Relaxed crystal structures

YCr2Al20 (Fd-3m), relaxed in r2SCAN:
{"group": "Fd-3m", "origin": 2, "cell": {"a": 14.351}, "sites": [["Y", "8a", 0.125, 0.125, 0.125], ["Cr", "16d", 0.5, 0.5, 0.5], ["Al", "16c", 0, 0, 0], ["Al", "48f", 0.4885, 0.125, 0.125], ["Al", "96g", 0.0584, 0.0584, 0.3264]]}

CeCr2Al20 (Fd-3m), relaxed in r2SCAN:
{"group": "Fd-3m", "origin": 2, "cell": {"a": 14.375}, "sites": [["Ce", "8a", 0.125, 0.125, 0.125], ["Cr", "16d", 0.5, 0.5, 0.5], ["Al", "16c", 0, 0, 0], ["Al", "48f", 0.4894, 0.125, 0.125], ["Al", "96g", 0.0584, 0.0584, 0.3263]]}

UCr2Al20 (Fd-3m), relaxed in r2SCAN:
{"group": "Fd-3m", "origin": 2, "cell": {"a": 14.32}, "sites": [["U", "8a", 0.125, 0.125, 0.125], ["Cr", "16d", 0.5, 0.5, 0.5], ["Al", "16c", 0, 0, 0], ["Al", "48f", 0.4889, 0.125, 0.125], ["Al", "96g", 0.0589, 0.0589, 0.3254]]}

PrCr2Al20 (Fd-3m), relaxed in r2SCAN:
{"group": "Fd-3m", "origin": 2, "cell": {"a": 14.418}, "sites": [["Pr", "8a", 0.125, 0.125, 0.125], ["Cr", "16d", 0.5, 0.5, 0.5], ["Al", "16c", 0, 0, 0], ["Al", "48f", 0.489, 0.125, 0.125], ["Al", "96g", 0.0579, 0.0579, 0.3276]]}

ErV2Al20 (Fd-3m), relaxed in r2SCAN:
{"group": "Fd-3m", "origin": 2, "cell": {"a": 14.377}, "sites": [["Er", "8a", 0.125, 0.125, 0.125], ["V", "16d", 0.5, 0.5, 0.5], ["Al", "16c", 0, 0, 0], ["Al", "48f", 0.4867, 0.125, 0.125], ["Al", "96g", 0.059, 0.059, 0.3253]]}

ZrCr2Al20 (Fd-3m), relaxed in r2SCAN:
{"group": "Fd-3m", "origin": 2, "cell": {"a": 14.241}, "sites": [["Zr", "8a", 0.125, 0.125, 0.125], ["Cr", "16d", 0.5, 0.5, 0.5], ["Al", "16c", 0, 0, 0], ["Al", "48f", 0.4876, 0.125, 0.125], ["Al", "96g", 0.059, 0.059, 0.3252]]}

UV2Al20 (Fd-3m), relaxed in r2SCAN:
{"group": "Fd-3m", "origin": 2, "cell": {"a": 14.37}, "sites": [["U", "8a", 0.125, 0.125, 0.125], ["V", "16d", 0.5, 0.5, 0.5], ["Al", "16c", 0, 0, 0], ["Al", "48f", 0.4879, 0.125, 0.125], ["Al", "96g", 0.0592, 0.0592, 0.3249]]}
